Relaxed surfaces of Pd5Mg4Sb4 (P-4m2)

Miller indices refer to the conventional cell with roughly a = 4.5 Å, c = 12.6 Å. A slab's termination, or an adsorbate's site, needn't be the most stable one. Unless it was free, the lattice is the bulk crystal's, which may come from another functional.

A (100) slab (8 Mg, 10 Pd and 8 Sb atoms), relaxed in RPBE with the first 13 atoms held:
26
Lattice="4.5886 0 0 0 12.8585 0 0 0 21.2028" pbc="T T F"
Sb 2.294 4.684 5.769
Sb 2.294 11.334 5.821
Mg 2.294 1.674 5.889
Pd 0 6.263 6.059
Pd 0 12.824 6.129
Mg 2.294 7.704 6.265
Pd 2.294 0 8.204
Sb 0 1.665 8.204
Pd 2.294 3.27 8.204
Mg 0 4.872 8.204
Sb 0 8.033 8.204
Pd 2.294 9.589 8.204
Mg 0 11.155 8.204
Pd 0 0.011 10.494
Mg 2.294 1.685 10.463
Sb 2.294 4.809 10.547
Pd 0 6.448 10.501
Mg 2.294 7.967 10.536
Sb 2.294 11.165 10.545
Pd 2.294 0.02 12.64
Mg 0 4.7 12.568
Pd 2.294 3.08 12.681
Pd 2.294 9.561 12.698
Sb 0 8.034 12.815
Mg 0 11.157 12.818
Sb 0 1.535 12.937

A (100) slab (8 Mg, 10 Pd and 8 Sb atoms), relaxed in RPBE with the first 13 atoms held:
26
Lattice="4.5886 0 0 0 12.8585 0 0 0 21.2028" pbc="T T F"
Sb 0 1.543 5.767
Sb 0 8.048 5.915
Mg 0 11.161 5.895
Pd 2.294 3.109 6.02
Pd 2.294 9.58 6.045
Pd 2.294 0.017 6.069
Mg 0 4.705 6.142
Pd 0 0 8.204
Mg 2.294 1.704 8.204
Sb 2.294 4.826 8.204
Pd 0 6.429 8.204
Mg 2.294 7.986 8.204
Sb 2.294 11.193 8.204
Mg 0 4.781 10.436
Sb 0 1.645 10.481
Pd 2.294 3.267 10.489
Sb 0 8.022 10.511
Mg 0 11.114 10.475
Pd 2.294 9.665 10.649
Pd 2.294 12.799 10.581
Mg 2.294 7.63 12.417
Pd 0 6.192 12.593
Pd 0 12.801 12.567
Mg 2.294 1.662 12.813
Sb 2.294 4.638 12.94
Sb 2.294 11.338 12.963

A (100) slab with H added as an adsorbate (1 H, 16 Mg, 20 Pd and 16 Sb atoms), relaxed in RPBE with the first 26 atoms held:
53
Lattice="9.1771 0 0 0 12.8585 0 0 0 21.2028" pbc="T T F"
Sb 2.294 4.684 5.769
Sb 6.883 4.684 5.769
Sb 2.294 11.334 5.821
Sb 6.883 11.334 5.821
Mg 2.294 1.674 5.889
Mg 6.883 1.674 5.889
Pd 0 6.263 6.059
Pd 4.589 6.263 6.059
Pd 0 12.824 6.129
Pd 4.589 12.824 6.129
Mg 2.294 7.704 6.265
Mg 6.883 7.704 6.265
Pd 2.294 0 8.204
Pd 6.883 0 8.204
Sb 0 1.665 8.204
Sb 4.589 1.665 8.204
Pd 2.294 3.27 8.204
Pd 6.883 3.27 8.204
Mg 0 4.872 8.204
Mg 4.589 4.872 8.204
Sb 0 8.033 8.204
Sb 4.589 8.033 8.204
Pd 2.294 9.589 8.204
Pd 6.883 9.589 8.204
Mg 0 11.155 8.204
Mg 4.589 11.155 8.204
Pd 4.577 0.013 10.515
Mg 2.285 1.656 10.484
Mg 6.881 1.7 10.459
Sb 2.293 4.81 10.549
Sb 6.884 4.824 10.538
Pd 0.017 6.46 10.493
Pd 4.568 6.46 10.493
Mg 6.882 7.957 10.534
Sb 2.302 11.201 10.498
Sb 6.879 11.159 10.545
Pd 9.174 12.857 10.499
Mg 2.29 8.031 10.608
Pd 6.894 0.031 12.617
Mg 0 4.724 12.57
Mg 4.59 4.716 12.561
Pd 2.298 3.053 12.675
Pd 6.884 3.093 12.678
Pd 6.89 9.548 12.683
Sb 0.023 8.044 12.806
Sb 4.56 8.056 12.798
Pd 2.31 9.712 12.83
Mg 4.632 11.168 12.842
Mg 9.145 11.165 12.838
Pd 2.32 12.817 12.827
Sb 4.601 1.56 12.932
Sb 9.175 1.567 12.904
H 1.952 11.293 13.696

A (100) slab with H added as an adsorbate (1 H, 16 Mg, 20 Pd and 16 Sb atoms), relaxed in RPBE with the first 26 atoms held:
53
Lattice="9.1771 0 0 0 12.8585 0 0 0 21.2028" pbc="T T F"
Sb 0 1.543 5.767
Sb 4.589 1.543 5.767
Sb 0 8.048 5.915
Sb 4.589 8.048 5.915
Mg 0 11.161 5.895
Mg 4.589 11.161 5.895
Pd 2.294 3.109 6.02
Pd 6.883 3.109 6.02
Pd 2.294 9.58 6.045
Pd 6.883 9.58 6.045
Pd 2.294 0.017 6.069
Pd 6.883 0.017 6.069
Mg 0 4.705 6.142
Mg 4.589 4.705 6.142
Pd 0 0 8.204
Pd 4.589 0 8.204
Mg 2.294 1.704 8.204
Mg 6.883 1.704 8.204
Sb 2.294 4.826 8.204
Sb 6.883 4.826 8.204
Pd 0 6.429 8.204
Pd 4.589 6.429 8.204
Mg 2.294 7.986 8.204
Mg 6.883 7.986 8.204
Sb 2.294 11.193 8.204
Sb 6.883 11.193 8.204
Sb 0 1.621 10.428
Mg 4.589 4.781 10.448
Sb 4.589 1.636 10.49
Pd 2.286 3.234 10.501
Pd 6.891 3.234 10.501
Mg 0 4.774 10.452
Sb 0 8.043 10.495
Sb 4.589 8.045 10.48
Mg 4.589 11.142 10.503
Pd 2.285 0.012 10.623
Pd 6.892 0.012 10.623
Pd 2.287 9.683 10.591
Pd 6.89 9.683 10.591
Mg 0 11.177 10.601
Mg 2.291 7.722 12.43
Mg 6.887 7.722 12.43
Pd 0 6.241 12.576
Pd 4.589 6.273 12.566
Pd 4.589 12.819 12.589
Pd 0 0.092 12.756
Mg 2.12 1.745 12.918
Mg 7.057 1.745 12.918
Sb 2.315 4.727 12.889
Sb 6.862 4.727 12.889
Sb 2.289 11.31 12.915
Sb 6.888 11.31 12.915
H 0 1.591 13.615
